Relaxed crystal structures

Cu2ZnGeO4 (Pc), relaxed in HSE06+D3:
{"group": "Pn", "cell": {"a": 6.524, "b": 5.424, "c": 5.273, "beta": 91.19}, "sites": [["Ge", "2a", 0, 0.1606, 0], ["Cu", "2a", 0.51, 0.219, -0.0131], ["Zn", "2a", 0.2538, 0.6705, -0.0088], ["Cu", "2a", 0.7366, 0.6675, 0.0147], ["O", "2a", -0.0134, 0.1756, 0.33], ["O", "2a", 0.5082, 0.1435, 0.392], ["O", "2a", 0.2858, 0.6917, 0.362], ["O", "2a", 0.7197, 0.6781, 0.4039]]}

Cu2ZnGeO4 (P2/m), no spin, relaxed in HSE06+D3:
{"group": "P2/m", "cell": {"a": 5.218, "b": 2.93, "c": 5.975, "beta": 108.76}, "sites": [["Zn", "1a", 0, 0, 0], ["Ge", "1e", 0.5, 0.5, 0], ["Cu", "1g", 0.5, 0, 0.5], ["Cu", "1f", 0, 0.5, 0.5], ["O", "2m", 0.4218, 0, 0.1779], ["O", "2n", 0.8635, 0.5, 0.1745]]}

Cu2ZnGeO4 (P2/c), relaxed in HSE06+D3:
{"group": "P2/c", "cell": {"a": 5.939, "b": 6.026, "c": 5.046, "beta": 106.43}, "sites": [["Zn", "2e", 0, 0.1176, 0.25], ["Ge", "2e", 0, 0.6258, 0.25], ["Cu", "2f", 0.5, 0.8486, 0.25], ["Cu", "2f", 0.5, 0.3893, 0.25], ["O", "4g", 0.18, 0.151, 0.6609], ["O", "4g", 0.1739, 0.6048, 0.6291]]}

Cu2ZnGeS4 (I-4), relaxed in HSE06+D3:
{"group": "I-4", "cell": {"a": 5.276, "c": 10.426}, "sites": [["Cu", "2a", 0, 0, 0], ["Cu", "2c", 0, 0.5, 0.25], ["Zn", "2d", 0, 0.5, 0.75], ["Ge", "2b", 0, 0, 0.5], ["S", "8g", 0.2536, 0.2592, 0.1223]]}

Tl2Cu2GeS4 (Ibam), relaxed in HSE06+D3:
{"group": "Ibam", "cell": {"a": 5.304, "b": 10.819, "c": 12.971}, "sites": [["Tl", "8j", 0.2363, 0.3769, 0], ["Cu", "8g", 0, 0.279, 0.25], ["Ge", "4a", 0, 0, 0.25], ["S", "16k", 0.2208, 0.1199, 0.1459]]}

Tl2Cu2GeS4 (P2/c), relaxed in HSE06+D3:
{"group": "P2/c", "cell": {"a": 6.998, "b": 5.303, "c": 10.871, "beta": 112.56}, "sites": [["Tl", "2b", 0.5, 0.5, 0], ["Tl", "2f", 0.5, 0.9791, 0.25], ["Cu", "4g", 0.0094, 0.2533, 0.5306], ["Ge", "2e", 0, 0.2406, 0.25], ["S", "4g", 0.2059, 0.018, 0.4218], ["S", "4g", 0.2092, 0.4619, 0.1823]]}

Tl2Cu2GeS4 (Ccce), relaxed in HSE06+D3:
{"group": "Ccce", "origin": 1, "cell": {"a": 12.946, "b": 5.361, "c": 10.778}, "sites": [["Tl", "8h", 0.25, 0.25, 0.1229], ["Cu", "8g", 0, 0, 0.2791], ["Ge", "4a", 0, 0, 0], ["S", "16i", 0.1034, 0.7761, 0.1195]]}

Tl2Cu2GeS4 (Pccm), relaxed in HSE06+D3:
{"group": "Pccm", "cell": {"a": 5.127, "b": 5.501, "c": 13.003}, "sites": [["Tl", "4q", 0.754, 0.2572, 0], ["Cu", "2g", 0, 0.5, 0.25], ["Cu", "2h", 0.5, 0.5, 0.25], ["Ge", "2e", 0, 0, 0.25], ["S", "8r", 0.2431, 0.2292, 0.1467]]}

Tl2Cu2GeS4 (C2), relaxed in HSE06+D3:
{"group": "I2", "cell": {"a": 7.761, "b": 7.552, "c": 6.253, "beta": 90.4}, "sites": [["Tl", "2b", 0, 0.614, 0.5], ["Tl", "2a", 0, 0.5099, 0], ["Cu", "4c", 0.1452, 0.168, 0.5921], ["Ge", "2a", 0, 0.0244, 0], ["S", "4c", 0.145, 0.1978, 0.2261], ["S", "4c", 0.8295, 0.8838, 0.2259]]}
